Relaxed structures from a DFT study of a Si dangling bond (backed by three Si) near the interface of SiO2 on Si(001)

They can include metastable forms and reference structures, such as a clean host or a free molecule. Learned potentials proposed many of the starting structures, and made any amorphous part.

A reaction's end (H7O86Si166, net moment 1 μB), relaxed in HSE06:
259
Lattice="12.1738 0 0 0 12.1738 0 -0.3008 0.1299 29.8115" pbc="T T T"
O 0.982 8.326 0.036
O 5.991 6.077 0.142
Si 9.388 11.314 0.163
O 3.805 1.363 0.258
Si 2.474 8.947 0.428
O 10.441 10.137 0.494
Si 2.263 0.9 0.587
Si 11.735 7.687 0.649
Si 5.28 1.92 0.699
Si 9.584 3.486 0.659
Si 4.499 5.556 0.652
Si 7.483 6.597 0.716
Si 7.154 10.594 0.678
Si 12.022 3.853 0.832
O 9.979 0.331 1.087
Si 2.336 10.97 1.715
Si 3.53 7.34 1.843
Si 6.125 0.102 1.945
Si 10.92 9.453 1.927
Si 1.194 2.408 2.041
Si 12.107 5.871 2.002
Si 7.225 8.594 1.95
Si 4.842 3.738 2.081
Si 8.414 4.938 2.101
Si 9.704 1.462 2.22
Si 0.52 10.426 3.184
Si 4.188 11.573 3.169
Si 1.77 6.654 3.277
Si 5.339 8.021 3.252
Si 9.055 9.116 3.342
Si 7.821 0.742 3.428
Si 2.975 3.149 3.373
Si 10.255 5.571 3.404
Si 11.606 1.836 3.483
Si 6.639 4.285 3.452
Si 3.571 1.222 4.599
Si 1.135 8.563 4.562
Si 4.765 9.815 4.642
Si 10.89 3.715 4.725
Si 2.377 4.937 4.745
Si 5.999 6.196 4.658
Si 8.458 10.997 4.663
Si 12.115 12.127 4.731
Si 7.211 2.492 4.823
Si 9.666 7.367 4.771
Si 1.778 0.625 6.025
Si 11.533 7.986 6.035
Si 2.941 9.171 5.985
Si 6.611 10.39 6.011
Si 5.347 1.835 6.055
Si 9.077 3.09 6.097
Si 0.536 4.326 6.071
Si 4.212 5.549 6.058
Si 7.814 6.752 6.066
Si 10.263 11.571 6.061
Si 9.676 1.243 7.411
Si 1.149 2.467 7.38
Si 4.784 3.69 7.393
Si 8.436 4.921 7.423
Si -0.064 6.154 7.407
Si 3.575 7.371 7.392
Si 7.216 8.578 7.41
Si 10.884 9.769 7.428
Si 2.358 10.979 7.387
Si 5.998 12.197 7.399
Si 7.832 0.648 8.746
Si 2.963 3.089 8.747
Si 11.5 1.869 8.752
Si 6.607 4.286 8.764
Si 10.278 5.534 8.757
Si 1.761 6.742 8.759
Si 5.399 7.956 8.771
Si 9.048 9.155 8.779
Si 0.534 10.407 8.764
Si 4.174 11.583 8.754
Si -0.071 0.065 10.122
Si 3.566 1.256 10.096
Si 7.237 2.47 10.118
Si 10.901 3.704 10.111
Si 2.376 4.909 10.115
Si 5.992 6.106 10.134
Si 9.64 7.314 10.139
Si 1.126 8.562 10.098
Si 4.787 9.777 10.12
Si 8.442 11.007 10.107
Si 5.395 1.855 11.447
Si 2.951 9.146 11.444
Si 1.75 0.671 11.483
Si 9.065 3.112 11.468
Si 0.572 4.285 11.473
Si 4.174 5.504 11.518
Si 7.818 6.685 11.51
Si 11.481 7.935 11.458
Si 6.612 10.407 11.461
Si 10.263 11.636 11.459
Si 5.999 0.059 12.826
Si 9.681 1.306 12.822
Si 4.807 3.646 12.848
Si -0.033 6.109 12.806
Si 3.532 7.353 12.85
Si 7.188 8.557 12.781
Si 10.835 9.774 12.765
Si 2.334 10.969 12.765
Si 1.189 2.492 12.892
Si 8.445 4.868 12.92
Si 8.99 9.206 14.109
Si 0.503 10.327 14.084
Si 4.143 11.561 14.123
Si 7.829 0.755 14.161
Si 11.498 1.908 14.208
Si 10.358 5.514 14.181
Si 1.738 6.701 14.244
Si 5.375 7.983 14.155
Si 3.052 3.019 14.287
Si 6.576 4.226 14.279
Si 9.718 7.408 15.418
Si 8.372 11.071 15.429
Si -0.1 12.154 15.409
Si 5.975 6.169 15.481
Si 4.775 9.789 15.533
Si 3.591 1.103 15.621
Si 10.926 3.717 15.633
Si 2.502 4.9 15.6
Si 1.055 8.548 15.552
Si 7.143 2.392 15.75
Si 7.943 6.598 16.636
Si 10.285 11.435 16.713
Si 1.775 0.1 16.795
Si 2.838 9.355 16.807
Si 6.441 10.926 16.762
Si 8.886 3.56 16.877
Si 0.686 4.32 16.931
Si 11.251 8.458 16.871
Si 5.531 1.035 16.999
Si 4.307 5.577 17.008
O 8.294 5.071 17.107
O 10.741 9.954 17.238
O 2.331 10.822 17.305
O 0.401 5.763 17.623
H 4.795 4.349 17.703
H 10.043 0.141 17.886
O 7.848 7.631 17.893
O 3.087 8.424 18.145
O 1.259 0.754 18.191
O 1.064 3.333 18.174
O 6.88 10.155 18.156
O 9.218 3.11 18.416
O 11.334 7.833 18.376
Si 4.152 7.301 18.648
Si 11.695 6.342 18.844
Si 7.033 8.678 18.803
Si 1.585 2.077 19.039
O 10.359 5.464 18.99
O 5.547 8.067 18.958
Si 4.6 1.305 19.215
O 3.195 2.157 19.242
Si 9.659 4.144 19.592
O 4.312 11.991 19.832
O 3.721 6.722 20.127
O 5.625 2.087 20.194
O 0.383 6.343 20.187
O 7.84 8.822 20.19
O 0.776 1.97 20.437
O 8.395 4.627 20.441
O 10.752 3.398 20.479
H 2.125 10.977 20.624
O 6.068 5.717 20.802
O 10.585 0.864 21.141
O 7.991 1.438 21.106
H 2.391 7.958 21.085
O 8.731 11.126 21.146
Si 3.454 11.368 21.087
Si 11.53 2.188 21.175
Si 4.699 6.349 21.386
Si 6.541 2.002 21.522
Si 7.258 4.906 21.528
Si 8.118 9.682 21.53
Si 9.115 0.422 21.668
Si 0.52 6.959 21.668
O 1.692 8.062 21.736
O 4.197 10.087 21.735
O 6.711 3.497 22.105
O 11.309 7.657 22.087
O 3.337 0.335 22.23
O 5.047 7.683 22.214
O 3.99 5.226 22.3
O 6.713 9.802 22.302
O 9.167 8.998 22.525
O 0.785 5.698 22.641
Si 5.238 9.236 22.614
O 5.846 1.067 22.657
O 11.773 2.649 22.705
O 7.761 5.801 22.778
Si 4.321 1.13 23.226
O 3.879 2.675 23.16
O 9.96 4.554 23.201
Si 10.359 8.216 23.249
O 9.048 0.512 23.282
Si 3.861 4.222 23.561
Si 11.002 3.502 23.842
Si 8.937 5.613 23.871
O 9.708 7.006 24.114
Si 1.074 5.309 24.17
O 5.03 9.39 24.22
O 2.446 4.495 24.27
O 11.23 9.134 24.262
O 11.313 0.231 24.49
Si 9.863 0.924 24.605
O 4.229 0.467 24.707
O 10.111 2.51 24.747
O -0.093 4.323 24.718
O 5.027 4.499 24.651
O 1.151 6.655 25.041
O 1.696 11.981 25.002
O 4.834 7.027 25.178
O 8.372 5.046 25.266
Si 5.455 8.481 25.496
Si 0.221 12.139 25.644
O 7.073 8.473 25.698
Si 3.085 12.268 25.791
O 9.083 0.443 25.91
Si 4.939 5.571 25.859
Si 11.168 9.354 25.873
O 9.59 9.387 26.191
O -0.254 10.73 26.321
Si 1.13 7.356 26.492
O 2.269 8.502 26.529
O 0.315 1.287 26.616
O 11.88 8.115 26.65
Si 8.069 9.275 26.702
O 3.321 10.987 26.739
O 2.904 1.366 26.784
Si 7.779 5.091 26.762
O 3.664 5.199 26.755
O 6.262 5.628 26.761
O 7.467 10.771 26.831
O 4.817 8.96 26.907
Si 8.261 12.129 27.189
Si 3.325 9.468 27.276
O 7.642 3.616 27.388
Si 1.554 1.906 27.504
O 8.725 6.069 27.633
O 1.396 6.184 27.596
O 7.209 1.072 27.666
O 1.753 3.526 27.651
Si 2.485 4.983 27.824
O 8.136 8.567 28.152
O 9.276 11.83 28.412
Si 7.251 2.479 28.455
Si 8.737 7.199 28.814
O 1.258 1.213 28.94
O 3.018 9.389 28.865
O 5.804 2.598 29.191
H -0.041 4.224 29.24
H 6.092 10.534 29.229
O 3.187 5.162 29.275
O 10.269 7.457 29.339
H 9.485 4.672 29.414
O 8.399 2.501 29.588
